Relaxed structures: In0.5625Ga0.4375Sb/In0.25Al0.25Ga0.5Sb on In0.25Al0.75Sb(001)

Each layer is strained to the substrate's lattice, and an alloy is one quasirandom cell.

A superlattice of the two layers (Al6Ga23In19Sb48), relaxed in r2SCAN:
96
Lattice="8.8459 0 0 0 8.8459 0 0 0 37.8912" pbc="T T T"
In 8.814 4.414 0.81
In 4.456 0.015 0.87
In 8.806 0.009 0.861
Ga 4.458 4.419 0.86
Sb 2.289 4.494 2.373
Sb 6.56 4.401 2.48
Sb 2.206 8.758 2.524
Sb 6.633 0.03 2.632
Ga 2.224 6.57 4.015
Ga 6.62 6.587 4.022
In 2.217 2.257 4.065
Ga 6.617 2.271 4.077
Sb 4.422 6.544 5.532
Sb 8.844 6.533 5.513
Sb 8.741 2.31 5.648
Sb 4.518 2.302 5.665
Ga 4.454 4.465 7.18
Ga 8.811 4.465 7.178
In 4.457 8.805 7.189
In 8.803 8.804 7.193
Sb 2.211 4.434 8.627
Sb 6.631 4.519 8.736
Sb 2.218 0.006 8.829
Sb 6.617 8.739 8.941
In 2.236 2.284 10.435
In 6.615 2.267 10.439
In 2.231 6.577 10.431
Ga 6.611 6.565 10.427
Sb 8.741 6.604 11.977
Sb 0.004 2.223 12.105
Sb 4.525 6.528 12.061
Sb 4.425 2.318 12.187
Ga 4.462 4.468 13.73
In 4.459 8.804 13.72
In 8.803 8.791 13.723
In 8.811 4.462 13.752
Sb 2.317 4.536 15.279
Sb 6.53 4.439 15.39
Sb 2.208 8.72 15.379
Sb 6.631 8.836 15.49
In 2.238 2.239 16.888
Ga 6.595 2.248 16.909
Ga 2.247 6.591 16.947
Ga 6.601 6.603 16.958
Sb 8.744 2.315 18.438
Sb 0.003 6.524 18.414
Sb 4.514 2.209 18.528
Sb 4.422 6.635 18.51
Ga 4.454 0.006 20.012
Ga 4.451 4.417 20.011
Ga 8.812 4.417 20.036
In 8.812 8.841 20.013
Sb 2.313 0.092 21.549
Sb 2.229 4.341 21.478
Sb 6.61 4.439 21.582
Sb 6.526 8.829 21.656
Ga 2.273 2.236 23.101
Al 6.588 2.23 23.117
In 2.269 6.619 23.117
Al 6.573 6.616 23.15
Sb 0.02 2.212 24.526
Sb 8.767 6.638 24.625
Sb 4.417 2.232 24.721
Sb 4.496 6.619 24.825
Al 4.429 0.025 26.294
In 8.844 0.031 26.28
Ga 4.43 4.399 26.289
In 8.844 4.397 26.274
Sb 2.292 0.002 27.902
Sb 6.555 0.024 27.907
Sb 2.311 4.421 27.872
Sb 6.539 4.405 27.879
Ga 2.259 2.227 29.388
Ga 6.595 2.23 29.388
Ga 2.261 6.619 29.394
Al 6.595 6.623 29.389
Sb 8.841 2.286 30.809
Sb 0.013 6.551 30.841
Sb 4.436 2.213 30.933
Sb 4.418 6.637 30.968
Ga 4.432 0.023 32.449
Ga 4.433 4.405 32.443
Ga 8.837 4.399 32.405
In 8.833 0.013 32.452
Sb 2.206 4.337 33.906
Sb 2.315 0.094 34.017
Sb 6.641 4.411 33.952
Sb 6.526 0.008 34.067
Al 6.607 2.243 35.544
Ga 2.251 2.25 35.55
Al 6.596 6.601 35.506
In 2.251 6.605 35.553
Sb 0.012 2.2 36.997
Sb 8.739 6.649 37.047
Sb 4.423 2.317 37.119
Sb 4.533 6.535 37.177
